Relaxed structures: P4/mmm FeNi(101) on Fm-3m Mg2Ge(111)

3 cells of FeNi(101) on 2 of Mg2Ge(111), with [10-1] along [10-1]; the film is strained by +3.7% and +3.6% in the plane and −4.0% along its normal. The learned potential PET-MAD placed the film on the substrate, for up to three pairs of terminations. DFT then relaxed up to 6 Å on each side of the interface, with the rest of the substrate held and the rest of the film rigid, and the same atoms of each slab alone.

The interface (18 Fe, 14 Ge, 28 Mg and 18 Ni atoms), relaxed in r2SCAN+rVV10:
78
Lattice="4.4848 0 0 0 7.7679 0 0 0 48" pbc="T T F"
Mg 4.484 2.59 6.633
Mg 2.242 6.474 6.633
Ge 4.483 0 7.336
Ge 2.241 3.884 7.336
Mg 2.243 1.295 8.334
Mg 0.001 5.179 8.334
Mg 0.001 0 10.133
Mg 2.244 3.884 10.133
Ge 2.243 1.295 11.074
Ge 0 5.179 11.074
Mg 0 2.589 11.973
Mg 2.242 6.473 11.973
Mg 2.242 1.295 13.804
Mg 0 5.179 13.804
Ge 0 2.589 14.72
Ge 2.242 6.473 14.72
Mg 0 0 15.635
Mg 2.242 3.884 15.635
Mg 0 2.589 17.466
Mg 2.242 6.473 17.466
Ge 0 0 18.382
Ge 2.242 3.884 18.382
Mg 2.242 1.295 19.297
Mg 0 5.179 19.297
Mg 0 0 21.128
Mg 2.242 3.884 21.128
Ge 2.242 1.295 22.043
Ge 0 5.179 22.043
Mg 0 2.589 22.959
Mg 2.242 6.473 22.959
Mg 2.242 1.295 24.79
Mg 0 5.179 24.79
Ge 0.006 2.584 25.715
Ge 2.237 6.475 25.722
Mg 2.252 3.883 26.656
Mg 4.475 7.765 26.683
Mg 4.484 2.61 28.442
Mg 2.233 6.466 28.456
Ge 2.234 3.889 29.515
Ge 4.483 0.01 29.577
Mg 2.257 1.306 29.738
Mg 4.458 5.174 29.808
Ni 3.77 1.283 31.786
Ni 3.679 3.843 31.78
Ni 3.735 6.558 31.779
Fe 1.453 2.657 31.872
Fe 1.595 5.185 31.876
Fe 1.482 7.75 31.898
Fe 4.471 5.184 33.725
Fe 4.47 0.018 33.823
Ni 2.244 1.313 33.807
Fe 4.458 2.606 33.792
Ni 2.232 3.893 33.844
Ni 2.252 6.492 33.823
Fe 2.965 0.018 35.811
Ni 0.72 1.312 35.817
Fe 2.966 2.6 35.811
Ni 0.71 3.902 35.812
Fe 2.978 5.191 35.801
Ni 0.716 6.479 35.806
Fe 1.38 0.013 37.816
Ni 3.623 1.308 37.816
Fe 1.38 2.602 37.816
Ni 3.623 3.897 37.816
Fe 1.38 5.192 37.816
Ni 3.623 6.486 37.816
Fe 4.372 0.013 39.774
Ni 2.13 1.308 39.774
Fe 4.372 2.602 39.774
Ni 2.13 3.897 39.774
Fe 4.372 5.192 39.774
Ni 2.13 6.486 39.774
Fe 2.879 0.013 41.733
Ni 0.636 1.308 41.733
Fe 2.879 2.602 41.733
Ni 0.636 3.897 41.733
Fe 2.879 5.192 41.733
Ni 0.636 6.486 41.733

The strained slab of P4/mmm FeNi(101) alone (18 Fe and 18 Ni atoms), relaxed in r2SCAN+rVV10:
36
Lattice="4.4848 0 0 0 7.7679 0 0 0 23.04" pbc="T T F"
Fe 1.714 2.569 6.548
Fe 1.714 5.158 6.548
Fe 1.714 7.747 6.548
Ni 3.913 1.274 6.559
Ni 3.913 3.863 6.559
Ni 3.913 6.453 6.559
Ni 2.328 1.274 8.497
Fe 0.095 2.569 8.504
Ni 2.328 3.863 8.497
Fe 0.095 5.158 8.504
Ni 2.328 6.453 8.497
Fe 0.095 7.747 8.504
Ni 0.847 1.274 10.505
Fe 3.093 2.569 10.486
Ni 0.847 3.863 10.505
Fe 3.093 5.158 10.486
Ni 0.847 6.453 10.505
Fe 3.093 7.747 10.486
Ni 3.796 1.274 12.499
Fe 1.554 2.569 12.499
Ni 3.796 3.863 12.499
Fe 1.554 5.158 12.499
Ni 3.796 6.453 12.499
Fe 1.554 7.747 12.499
Ni 2.303 1.274 14.458
Fe 0.061 2.569 14.458
Ni 2.303 3.863 14.458
Fe 0.061 5.158 14.458
Ni 2.303 6.453 14.458
Fe 0.061 7.747 14.458
Ni 0.81 1.274 16.417
Fe 3.052 2.569 16.417
Ni 0.81 3.863 16.417
Fe 3.052 5.158 16.417
Ni 0.81 6.453 16.417
Fe 3.052 7.747 16.417
